Relaxed structures: Ca2FeO3Br

Sheets with different numbers of (001) layers were taken from layered Ca2FeO3Br, stacked as in the bulk. Each sheet stands free in vacuum, and its atoms and in-plane lattice relaxed.

Ca2FeO3Br (P4/nmm), spin-polarized, not the ground state, relaxed in r2SCAN+rVV10:
{"group": "P4/nmm", "origin": 2, "cell": {"a": 3.826, "c": 14.674}, "sites": [["Br", "2c", 0.25, 0.25, 0.4072], ["Ca", "2c", 0.25, 0.25, 0.6868], ["Ca", "2c", 0.25, 0.25, 0.9119], ["Fe", "2c", 0.25, 0.25, 0.1918], ["O", "2c", 0.25, 0.25, 0.0634], ["O", "4f", 0.25, 0.75, 0.213]]}

A sheet of Ca2FeO3Br (P4/nmm), 1 layer, spin-polarized, not the ground state, relaxed in r2SCAN+D3(BJ):
14
Lattice="3.8196 0 0 0 3.8196 0 0 0 25.2045" pbc="T T F"
Br 1.91 0 6.591
Ca 0 1.91 8.003
O 0 0 9.472
O 1.91 1.91 9.472
Fe 1.91 0 9.786
Ca 0 1.91 11.312
O 1.91 0 11.67
O 0 1.91 13.534
Ca 1.91 0 13.893
Fe 0 1.91 15.418
O 0 0 15.732
O 1.91 1.91 15.732
Ca 1.91 0 17.201
Br 0 1.91 18.613

A sheet of Ca2FeO3Br (P4/nmm), 1 layer, spin-polarized, not the ground state, relaxed in rVV10:
14
Lattice="3.8282 0 0 0 3.8282 0 0 0 25.2045" pbc="T T F"
Br 1.914 0 6.464
Ca 0 1.914 7.918
O 0 0 9.418
O 1.914 1.914 9.418
Fe 1.914 0 9.72
Ca 0 1.914 11.311
O 1.914 0 11.655
O 0 1.914 13.55
Ca 1.914 0 13.893
Fe 0 1.914 15.484
O 0 0 15.787
O 1.914 1.914 15.787
Ca 1.914 0 17.286
Br 0 1.914 18.741

A sheet of Ca2FeO3Br (P4/nmm), 1 layer, spin-polarized, not the ground state, relaxed in r2SCAN+rVV10:
14
Lattice="3.8197 0 0 0 3.8197 0 0 0 25.2045" pbc="T T F"
Br 1.91 0 6.596
Ca 0 1.91 8.003
O 0 0 9.471
O 1.91 1.91 9.471
Fe 1.91 0 9.784
Ca 0 1.91 11.31
O 1.91 0 11.669
O 0 1.91 13.535
Ca 1.91 0 13.894
Fe 0 1.91 15.42
O 0 0 15.733
O 1.91 1.91 15.733
Ca 1.91 0 17.201
Br 0 1.91 18.609

A sheet of Ca2FeO3Br (P4/nmm), 2 layers, spin-polarized, not the ground state, relaxed in r2SCAN+D3(BJ):
28
Lattice="3.8222 0 0 0 3.8222 0 0 0 40.128" pbc="T T F"
Br 1.911 0 6.709
Ca 0 1.911 8.12
O 0 0 9.588
O 1.911 1.911 9.588
Fe 1.911 0 9.901
Ca 0 1.911 11.426
O 1.911 0 11.785
O 0 1.911 13.647
Ca 1.911 0 14.007
Fe 0 1.911 15.53
O 0 0 15.843
O 1.911 1.911 15.843
Ca 1.911 0 17.313
Br 0 1.911 18.694
Br 1.911 0 21.434
Ca 0 1.911 22.815
O 0 0 24.285
O 1.911 1.911 24.285
Fe 1.911 0 24.598
Ca 0 1.911 26.121
O 1.911 0 26.481
O 0 1.911 28.343
Ca 1.911 0 28.702
Fe 0 1.911 30.227
O 0 0 30.54
O 1.911 1.911 30.54
Ca 1.911 0 32.008
Br 0 1.911 33.419

A sheet of Ca2FeO3Br (P4/nmm), 2 layers, spin-polarized, not the ground state, relaxed in rVV10:
28
Lattice="3.8318 0 0 0 3.8318 0 0 0 40.128" pbc="T T F"
Br 1.916 0 6.457
Ca 0 1.916 7.91
O 0 0 9.408
O 1.916 1.916 9.408
Fe 1.916 0 9.71
Ca 0 1.916 11.299
O 1.916 0 11.644
O 0 1.916 13.537
Ca 1.916 0 13.882
Fe 0 1.916 15.47
O 0 0 15.773
O 1.916 1.916 15.773
Ca 1.916 0 17.272
Br 0 1.916 18.7
Br 1.916 0 21.428
Ca 0 1.916 22.856
O 0 0 24.355
O 1.916 1.916 24.355
Fe 1.916 0 24.658
Ca 0 1.916 26.246
O 1.916 0 26.591
O 0 1.916 28.484
Ca 1.916 0 28.829
Fe 0 1.916 30.418
O 0 0 30.72
O 1.916 1.916 30.72
Ca 1.916 0 32.218
Br 0 1.916 33.671

A sheet of Ca2FeO3Br (P4/nmm), 2 layers, spin-polarized, not the ground state, relaxed in r2SCAN+rVV10:
28
Lattice="3.8226 0 0 0 3.8226 0 0 0 40.128" pbc="T T F"
Br 1.911 0 6.714
Ca 0 1.911 8.12
O 0 0 9.588
O 1.911 1.911 9.588
Fe 1.911 0 9.9
Ca 0 1.911 11.424
O 1.911 0 11.784
O 0 1.911 13.648
Ca 1.911 0 14.009
Fe 0 1.911 15.532
O 0 0 15.845
O 1.911 1.911 15.845
Ca 1.911 0 17.315
Br 0 1.911 18.697
Br 1.911 0 21.431
Ca 0 1.911 22.813
O 0 0 24.283
O 1.911 1.911 24.283
Fe 1.911 0 24.596
Ca 0 1.911 26.119
O 1.911 0 26.48
O 0 1.911 28.344
Ca 1.911 0 28.704
Fe 0 1.911 30.228
O 0 0 30.54
O 1.911 1.911 30.54
Ca 1.911 0 32.008
Br 0 1.911 33.414
